Relaxed structures: I41/amd WB(001) on Fm-3m ZrN(100)

5 cells of WB(001) on 5 of ZrN(100), with [210] along [01-3]; the film is strained by +3.7% and +3.7% in the plane and −2.5% along its normal. The learned potential PET-MAD placed the film on the substrate, for up to three pairs of terminations. DFT then relaxed up to 6 Å on each side of the interface, with the rest of the substrate held and the rest of the film rigid, and the same atoms of each slab alone.

The interface (30 B, 30 N, 30 W and 30 Zr atoms), relaxed in r2SCAN+rVV10:
120
Lattice="3.2387 6.4773 0 -6.4773 3.2387 0 0 0 38.4" pbc="T T F"
N -6.473 3.24 6.672
N -3.234 3.24 6.672
N 0.004 3.24 6.672
N -3.234 6.478 6.672
N 0.004 6.478 6.672
Zr -1.618 1.62 6.875
Zr -4.856 4.858 6.875
Zr -1.618 4.858 6.875
Zr 1.621 4.858 6.875
Zr -1.618 8.097 6.875
N -1.617 1.619 9.027
N -4.856 4.857 9.027
N -1.617 4.857 9.027
N 1.621 4.857 9.027
N -1.617 8.096 9.027
Zr -3.239 3.237 9.06
Zr -0.001 3.237 9.06
Zr -3.239 6.476 9.06
Zr 0 6.476 9.06
Zr 3.238 6.476 9.06
N 0 0 11.336
Zr -1.619 1.619 11.336
N -3.239 3.239 11.336
N 0 3.239 11.336
Zr -4.858 4.858 11.336
Zr -1.619 4.858 11.336
Zr 1.619 4.858 11.336
N -3.239 6.477 11.336
N 0 6.477 11.336
Zr -1.619 8.097 11.336
Zr 0 0 13.627
N -1.619 1.619 13.627
Zr -3.239 3.239 13.627
Zr 0 3.239 13.627
N -4.858 4.858 13.627
N -1.619 4.858 13.627
N 1.619 4.858 13.627
Zr -3.239 6.477 13.627
Zr 0 6.477 13.627
N -1.619 8.097 13.627
Zr -4.858 4.854 15.924
N -0.002 0.003 15.981
Zr -1.628 1.623 15.964
N -3.244 3.236 15.982
N 0.003 3.24 15.977
Zr -1.61 4.85 15.971
Zr 1.626 4.87 15.969
N -3.238 6.471 15.977
N -0.001 6.476 15.96
Zr -1.625 8.087 15.967
N -1.604 1.619 18.056
N 1.611 4.838 18.064
N -1.635 4.864 18.061
N -1.623 8.106 18.056
N -4.854 4.841 18.378
Zr -0.013 0.029 18.468
Zr -3.258 3.215 18.468
Zr 0.039 3.236 18.46
Zr -3.236 6.448 18.473
Zr -0.012 6.481 18.53
B -0.673 1.858 20.68
B -2.621 4.465 20.711
B -4.569 7.045 20.707
B -1.972 8.997 20.694
W -4.879 4.785 20.945
B -0.033 6.397 20.857
W -2.965 2.175 21.171
W -0.345 4.141 21.171
W 2.228 6.096 21.161
W -2.285 6.715 21.177
W -0.631 1.855 22.96
W -2.672 4.457 22.97
W -0.029 6.395 23.036
W -4.583 6.996 22.971
W -1.961 9.046 22.967
B -2.932 2.186 23.568
B -0.373 4.13 23.569
B -4.889 4.78 23.57
B 2.236 6.057 23.559
B -2.298 6.74 23.561
B -1.651 3.158 24.651
B -6.184 3.805 24.669
B 0.943 5.086 24.679
B -3.601 5.751 24.67
B -1.011 7.708 24.673
W 0.611 2.828 25.335
W -3.921 3.485 25.337
W -1.347 5.426 25.336
W 1.28 7.373 25.334
W -3.271 8.017 25.321
W -1.653 3.157 27.066
W -6.187 3.805 27.066
W 0.938 5.101 27.066
W -3.596 5.748 27.066
W -1.005 7.691 27.066
B 0.61 2.834 27.719
B -3.924 3.482 27.719
B -1.333 5.425 27.719
B 1.258 7.368 27.719
B -3.276 8.016 27.719
B -2.952 2.184 28.817
B -0.361 4.128 28.817
B -4.895 4.775 28.817
B 2.23 6.071 28.817
B -2.304 6.719 28.817
W -0.681 1.859 29.41
W -2.624 4.45 29.41
W -0.034 6.393 29.41
W -4.568 7.041 29.41
W -1.977 8.985 29.41
W -2.953 2.183 31.198
W -0.362 4.127 31.198
W -4.896 4.774 31.198
W 2.229 6.07 31.198
W -2.305 6.717 31.198
B -0.686 1.86 31.656
B -2.629 4.451 31.656
B -0.038 6.394 31.656
B -4.572 7.042 31.656
B -1.982 8.985 31.656

The strained slab of I41/amd WB(001) alone (30 B and 30 W atoms), relaxed in r2SCAN+rVV10:
60
Lattice="3.2387 6.4773 0 -6.4773 3.2387 0 0 0 24" pbc="T T F"
B -0.706 1.781 6.556
B -2.65 4.372 6.556
B -0.059 6.315 6.556
B -4.593 6.963 6.556
B -2.002 8.906 6.556
W -2.973 2.105 6.98
W -0.382 4.048 6.98
W -4.917 4.696 6.98
W 2.208 5.991 6.98
W -2.326 6.639 6.98
W -0.706 1.781 8.79
W -2.65 4.372 8.79
W -0.059 6.315 8.79
W -4.593 6.963 8.79
W -2.002 8.906 8.79
B -2.974 2.105 9.383
B -0.383 4.048 9.383
B -4.917 4.696 9.383
B 2.208 5.991 9.383
B -2.326 6.639 9.383
B -1.678 3.076 10.483
B -6.212 3.724 10.483
B 0.913 5.019 10.483
B -3.621 5.667 10.483
B -1.03 7.61 10.483
W 0.589 2.752 11.132
W -3.945 3.4 11.132
W -1.354 5.343 11.132
W 1.237 7.287 11.132
W -3.297 7.934 11.132
W -1.677 3.076 12.869
W -6.212 3.724 12.869
W 0.913 5.02 12.869
W -3.621 5.667 12.869
W -1.03 7.611 12.869
B 0.586 2.753 13.523
B -3.948 3.401 13.523
B -1.357 5.344 13.523
B 1.234 7.287 13.523
B -3.3 7.935 13.523
B -2.976 2.104 14.621
B -0.386 4.047 14.621
B -4.92 4.694 14.621
B 2.205 5.99 14.621
B -2.329 6.638 14.621
W -0.706 1.778 15.214
W -2.649 4.37 15.214
W -0.058 6.313 15.214
W -4.592 6.96 15.214
W -2.001 8.904 15.214
W -2.977 2.102 17.002
W -0.387 4.046 17.002
W -4.921 4.693 17.002
W 2.204 5.989 17.002
W -2.33 6.636 17.002
B -0.711 1.779 17.46
B -2.654 4.37 17.46
B -0.063 6.313 17.46
B -4.597 6.961 17.46
B -2.006 8.904 17.46
